Relaxed surfaces of ScCu4Lu (F-43m)

Miller indices refer to the conventional cell with roughly a = 7.2 Å. A slab's termination, or an adsorbate's site, needn't be the most stable one. Unless it was free, the lattice is the bulk crystal's, which may come from another functional.

A (100) slab with C added as an adsorbate (1 C, 16 Cu, 4 Lu and 4 Sc atoms), relaxed in RPBE with the first 13 atoms held:
25
Lattice="7.3348 0 0 0 7.3348 0 0 0 22.5748" pbc="T T F"
Sc 0 0 6.743
Cu 4.709 0.706 7.482
Cu 6.629 2.626 7.482
Cu 0.706 4.709 7.482
Cu 2.626 6.629 7.482
Lu 2.12 2.12 7.986
Lu 5.215 5.215 7.986
Cu 6.453 0.881 9.244
Cu 4.681 2.654 9.207
Cu 2.654 4.681 9.207
Cu 0.881 6.453 9.244
Sc 3.667 0 10.037
Sc 0 3.667 10.037
Cu 2.705 2.705 10.759
Cu 4.582 4.582 10.851
Cu 6.414 6.414 10.937
Cu 0.901 0.9 10.969
Lu 5.381 1.973 12.104
Lu 1.972 5.382 12.104
Cu 2.844 0.981 12.621
Cu 0.982 2.844 12.621
Cu 6.45 4.56 12.616
Cu 4.561 6.45 12.617
C 3.144 3.143 12.75
Sc 4.173 4.174 14.162

A (100) slab with C added as an adsorbate (1 C, 16 Cu, 4 Lu and 4 Sc atoms), relaxed in RPBE with the first 13 atoms held:
25
Lattice="7.3348 0 0 0 7.3348 0 0 0 22.5748" pbc="T T F"
Sc 0 0 6.743
Cu 4.709 0.706 7.482
Cu 6.629 2.626 7.482
Cu 0.706 4.709 7.482
Cu 2.626 6.629 7.482
Lu 2.12 2.12 7.986
Lu 5.215 5.215 7.986
Cu 6.453 0.881 9.244
Cu 4.681 2.654 9.207
Cu 2.654 4.681 9.207
Cu 0.881 6.453 9.244
Sc 3.667 0 10.037
Sc 0 3.667 10.037
Cu 1.077 1.077 10.713
Cu 6.259 6.259 10.749
Cu 2.788 2.788 10.807
Cu 4.53 4.53 10.793
Lu 5.963 1.343 12.35
Lu 1.343 5.963 12.35
Cu 6.258 4.324 12.54
Cu 4.324 6.258 12.54
C 0.891 0.891 12.73
Cu 2.898 1.039 12.686
Cu 1.039 2.898 12.686
Sc 3.648 3.648 13.252

A (100) slab (16 Cu, 4 Lu and 4 Sc atoms), relaxed in RPBE with the first 13 atoms held:
24
Lattice="7.3348 0 0 0 7.3348 0 0 0 22.5748" pbc="T T F"
Sc 0 0 6.743
Cu 4.709 0.706 7.482
Cu 6.629 2.626 7.482
Cu 0.706 4.709 7.482
Cu 2.626 6.629 7.482
Lu 2.12 2.12 7.986
Lu 5.215 5.215 7.986
Cu 6.453 0.881 9.244
Cu 4.681 2.654 9.207
Cu 2.654 4.681 9.207
Cu 0.881 6.453 9.244
Sc 3.667 0 10.037
Sc 0 3.667 10.037
Cu 2.784 2.784 10.835
Cu 4.552 4.552 10.83
Cu 1.015 1.015 10.865
Cu 6.323 6.323 10.866
Lu 5.779 1.557 12.075
Lu 1.557 5.779 12.075
Cu 2.963 1.04 12.602
Cu 1.04 2.963 12.602
Cu 6.297 4.379 12.599
Cu 4.38 6.297 12.599
Sc 3.671 3.67 13.332
